Relaxed surfaces of TiSc2O5 (Cmcm)

Miller indices refer to the conventional cell with roughly a = 3.9 Å, b = 10.2 Å, c = 10.3 Å. A slab's termination, or an adsorbate's site, needn't be the most stable one. Unless it was free, the lattice is the bulk crystal's, which may come from another functional.

A (110) slab (30 O, 12 Sc and 6 Ti atoms), relaxed in r2SCAN:
48
Lattice="5.4812 0 0 0 10.0631 0 0 0 24.3121" pbc="T T F"
O 1.451 5.981 7.474
O 1.451 9.113 7.474
O 1.852 2.516 7.72
Sc 2.78 0.592 8.074
Sc 2.78 4.439 8.074
Ti 2.347 7.547 8.141
O 3.751 6.249 8.408
O 3.751 8.845 8.408
O 4.718 1.204 8.531
O 4.718 3.827 8.531
Ti 0.48 2.516 9.024
Sc 0.073 5.693 9.005
Sc 0.073 9.402 9.005
O 1.589 0.779 9.626
O 1.589 4.253 9.626
O 1.228 7.547 9.607
O 5.363 5.88 11.068
O 5.363 9.215 11.068
O 0.266 2.516 11.153
Sc 1.385 0.64 11.654
Sc 1.385 4.392 11.654
Ti 0.994 7.547 11.657
O 2.247 6.244 12.082
O 2.247 8.85 12.082
O 3.246 1.213 12.23
O 3.246 3.819 12.23
Ti 4.499 2.516 12.655
Sc 4.108 5.672 12.658
Sc 4.108 9.423 12.658
O 0.13 0.848 13.244
O 0.13 4.183 13.244
O 5.227 7.547 13.159
O 4.265 2.516 14.705
O 3.904 5.811 14.686
O 3.904 9.284 14.686
Sc 5.42 0.662 15.307
Sc 5.42 4.37 15.307
Ti 5.013 7.547 15.288
O 0.775 6.236 15.782
O 0.775 8.859 15.782
O 1.742 1.218 15.904
O 1.742 3.814 15.904
Ti 3.146 2.516 16.171
Sc 2.713 5.624 16.238
Sc 2.713 9.471 16.238
O 3.641 7.547 16.592
O 4.042 0.95 16.838
O 4.042 4.082 16.838

A (010) slab (20 O, 8 Sc and 4 Ti atoms), relaxed in r2SCAN:
32
Lattice="3.8716 0 0 0 10.0631 0 0 0 24.155" pbc="T T F"
O 0 6.159 7.479
O 0 8.935 7.479
Sc 0 0.508 8.538
Sc 0 4.524 8.538
Ti 0 7.547 8.583
O 1.936 0.874 8.937
O 1.936 4.158 8.937
O 1.936 7.547 9.377
O 0 2.516 9.62
O 0 5.8 10.088
O 0 9.295 10.088
Ti 1.936 2.516 10.204
Sc 1.936 5.749 10.667
Sc 1.936 9.346 10.667
O 1.936 1.208 11.534
O 1.936 3.824 11.534
O 1.936 6.239 12.621
O 1.936 8.855 12.621
Sc 1.936 0.717 13.488
Sc 1.936 4.314 13.488
Ti 1.936 7.547 13.951
O 0 0.768 14.067
O 0 4.263 14.067
O 0 7.547 14.535
O 1.936 2.516 14.778
O 1.936 5.905 15.218
O 1.936 9.19 15.218
Ti 0 2.516 15.572
Sc 0 5.54 15.617
Sc 0 9.555 15.617
O 0 1.128 16.676
O 0 3.904 16.676

A (100) slab (60 O, 24 Sc and 12 Ti atoms), relaxed in r2SCAN:
96
Lattice="10.0631 0 0 0 10.2559 0 0 0 24.5789" pbc="T T F"
O 6.247 0.422 7.345
O 8.848 0.422 7.345
O 1.215 9.834 7.345
O 3.817 9.834 7.345
O 6.004 2.929 7.432
O 9.091 2.929 7.432
O 0.972 7.327 7.432
O 4.059 7.327 7.432
Sc 0.6 1.484 7.49
Sc 4.431 1.484 7.49
O 2.516 2.492 7.522
O 7.547 7.764 7.522
Sc 5.632 8.772 7.49
Sc 9.463 8.772 7.49
Ti 7.547 1.818 7.7
Ti 2.516 8.438 7.7
Ti 2.516 3.247 9.248
Ti 7.547 7.009 9.248
Sc 5.697 3.682 9.33
Sc 9.398 3.682 9.33
O 1.205 4.591 9.288
O 3.827 4.591 9.288
O 6.236 5.665 9.288
O 8.859 5.665 9.288
Sc 0.666 6.574 9.33
Sc 4.366 6.574 9.33
O 0.763 2.021 9.378
O 4.268 2.021 9.378
O 5.795 8.234 9.378
O 9.3 8.234 9.378
O 7.547 2.345 9.479
O 2.516 7.911 9.479
Sc 0.638 1.453 11.336
Sc 4.393 1.453 11.336
O 2.516 2.659 11.279
O 5.88 3.083 11.31
O 9.214 3.083 11.31
O 0.849 7.173 11.31
O 4.183 7.173 11.31
O 7.547 7.596 11.279
Sc 5.67 8.803 11.336
Sc 9.425 8.803 11.336
O 6.246 0.499 11.39
O 8.849 0.499 11.39
Ti 7.547 1.823 11.448
Ti 2.516 8.433 11.448
O 1.215 9.757 11.39
O 3.817 9.757 11.39
Ti 2.516 3.305 13.131
Ti 7.547 6.951 13.131
Sc 5.67 3.675 13.242
Sc 9.425 3.675 13.242
O 1.215 4.629 13.189
O 3.817 4.629 13.189
O 6.246 5.627 13.189
O 8.849 5.627 13.189
Sc 0.638 6.581 13.242
Sc 4.393 6.581 13.242
O 0.849 2.045 13.268
O 4.183 2.045 13.268
O 7.547 2.469 13.3
O 2.516 7.787 13.3
O 5.88 8.211 13.268
O 9.214 8.211 13.268
O 2.516 2.783 15.1
O 7.547 7.473 15.1
Sc 0.666 1.446 15.249
Sc 4.366 1.446 15.249
O 5.795 3.107 15.201
O 9.3 3.107 15.201
O 0.763 7.149 15.201
O 4.268 7.149 15.201
Sc 5.697 8.81 15.249
Sc 9.398 8.81 15.249
O 6.236 0.537 15.291
O 8.859 0.537 15.291
Ti 7.547 1.881 15.331
Ti 2.516 8.375 15.331
O 1.205 9.719 15.291
O 3.827 9.719 15.291
Ti 2.516 3.31 16.879
Ti 7.547 6.946 16.879
O 0.972 2.199 17.147
O 4.059 2.199 17.147
O 7.547 2.636 17.057
Sc 5.632 3.644 17.089
Sc 9.463 3.644 17.089
Sc 0.6 6.612 17.089
Sc 4.431 6.612 17.089
O 2.516 7.62 17.057
O 6.004 8.057 17.147
O 9.091 8.057 17.147
O 1.215 4.706 17.234
O 3.817 4.706 17.234
O 6.247 5.55 17.234
O 8.848 5.55 17.234

A (150) slab (60 O, 24 Sc and 12 Ti atoms), relaxed in r2SCAN:
96
Lattice="10.0631 0 0 0 10.9534 0 0 0 26.7031" pbc="T T F"
O 1.13 10.493 7.494
O 3.901 10.493 7.494
O 5.991 8.16 8.001
O 9.104 8.16 8.001
Sc 5.574 10.12 8.402
Sc 9.521 10.12 8.402
O 2.516 8.018 8.532
Ti 2.516 9.997 8.498
Ti 7.547 7.886 9.104
O 1.134 3.192 9.287
O 3.897 3.192 9.287
Sc 0.635 7.5 9.314
Sc 4.397 7.5 9.314
O 7.547 9.7 9.499
O 5.895 0.761 9.643
O 9.199 0.761 9.643
O 0.656 9.398 9.845
O 4.376 9.398 9.845
O 2.516 0.501 10.045
Ti 2.516 2.605 10.245
Sc 5.542 2.666 10.221
Sc 9.553 2.666 10.221
O 6.25 6.944 10.174
O 8.845 6.944 10.174
Ti 7.547 0.257 10.872
O 1.211 6.537 11.025
O 3.821 6.537 11.025
O 7.547 2.182 11.164
Sc 0.706 10.915 11.182
Sc 4.326 10.915 11.182
O 5.876 4.162 11.539
O 9.219 4.162 11.539
O 0.791 1.95 11.568
O 4.24 1.95 11.568
O 2.516 3.979 11.858
Sc 5.686 6.162 11.911
Sc 9.409 6.162 11.911
O 6.236 10.575 12.01
O 8.859 10.575 12.01
Ti 2.516 5.929 12.194
Ti 7.547 3.655 12.647
O 1.214 10.003 12.892
O 3.817 10.003 12.892
Sc 0.673 3.41 12.994
Sc 4.358 3.41 12.994
O 7.547 5.565 13.035
O 5.888 7.6 13.349
O 9.206 7.6 13.349
O 0.857 5.394 13.354
O 4.175 5.394 13.354
O 2.516 7.429 13.668
Sc 5.705 9.584 13.709
Sc 9.39 9.584 13.709
O 6.246 2.991 13.811
O 8.849 2.991 13.811
Ti 2.516 9.339 14.056
Ti 7.547 7.065 14.509
O 1.204 2.42 14.693
O 3.827 2.42 14.693
Sc 0.654 6.832 14.792
Sc 4.377 6.832 14.792
O 7.547 9.015 14.845
O 5.823 0.091 15.135
O 9.272 0.091 15.135
O 0.845 8.832 15.164
O 4.187 8.832 15.164
Sc 5.737 2.08 15.521
Sc 9.357 2.08 15.521
O 2.516 10.812 15.54
O 6.243 6.457 15.678
O 8.852 6.457 15.678
Ti 2.516 1.784 15.831
O 1.219 6.05 16.529
O 3.813 6.05 16.529
Sc 0.51 10.328 16.482
Sc 4.521 10.328 16.482
Ti 7.547 10.389 16.458
O 7.547 1.54 16.658
O 5.688 3.596 16.859
O 9.407 3.596 16.859
O 0.864 1.279 17.061
O 4.168 1.279 17.061
O 2.516 3.294 17.204
Sc 5.666 5.494 17.389
Sc 9.428 5.494 17.389
O 6.166 9.802 17.416
O 8.929 9.802 17.416
Ti 2.516 5.108 17.599
Ti 7.547 2.997 18.205
O 7.547 4.976 18.171
Sc 0.542 2.874 18.301
Sc 4.489 2.874 18.301
O 0.959 4.834 18.702
O 4.073 4.834 18.702
O 6.162 2.501 19.21
O 8.933 2.501 19.21

A (130) slab (40 O, 16 Sc and 8 Ti atoms), relaxed in r2SCAN:
64
Lattice="7.7473 0 0 0 10.0631 0 0 0 24.6266" pbc="T T F"
O 4.873 5.983 7.51
O 4.873 9.112 7.51
O 2.441 1.13 7.592
O 2.441 3.902 7.592
O 5.124 2.516 7.963
Ti 3.212 2.516 8.419
Sc 3.066 5.576 8.374
Sc 3.066 9.518 8.374
Ti 5.399 7.547 8.517
Sc 5.826 0.635 8.63
Sc 5.826 4.396 8.63
O 6.554 6.247 9.346
O 3.737 7.547 9.323
O 6.554 8.848 9.346
O 4.102 0.678 9.582
O 4.102 4.353 9.582
O 7.199 1.216 10.036
O 7.199 3.815 10.036
O 1.856 5.889 9.987
O 1.856 9.206 9.987
O 2.171 2.516 10.283
Sc 0.003 5.681 10.828
Sc 0.003 9.414 10.828
Ti 0.326 2.516 11.039
Ti 2.586 7.547 11.041
Sc 2.926 0.66 11.246
Sc 2.926 4.372 11.246
O 0.824 7.547 11.812
O 1.077 0.855 12.049
O 1.077 4.176 12.049
O 3.492 6.242 11.991
O 3.492 8.852 11.991
O 4.28 1.211 12.635
O 4.28 3.821 12.635
O 6.696 5.887 12.578
O 6.696 9.208 12.578
O 6.949 2.516 12.815
Sc 4.847 5.691 13.381
Sc 4.847 9.403 13.381
Ti 5.187 2.516 13.586
Ti 7.447 7.547 13.587
Sc 0.022 0.649 13.799
Sc 0.022 4.383 13.799
O 5.601 7.547 14.344
O 5.916 0.857 14.639
O 5.916 4.174 14.639
O 0.573 6.248 14.59
O 0.573 8.847 14.59
O 3.67 5.71 15.044
O 3.67 9.385 15.044
O 1.218 1.215 15.281
O 4.035 2.516 15.304
O 1.218 3.817 15.281
Sc 1.947 5.667 15.996
Sc 1.947 9.428 15.996
Ti 2.374 2.516 16.11
Ti 4.56 7.547 16.208
Sc 4.706 0.545 16.253
Sc 4.706 4.487 16.253
O 2.648 7.547 16.664
O 5.331 6.161 17.035
O 5.331 8.933 17.035
O 2.899 0.951 17.117
O 2.899 4.08 17.117
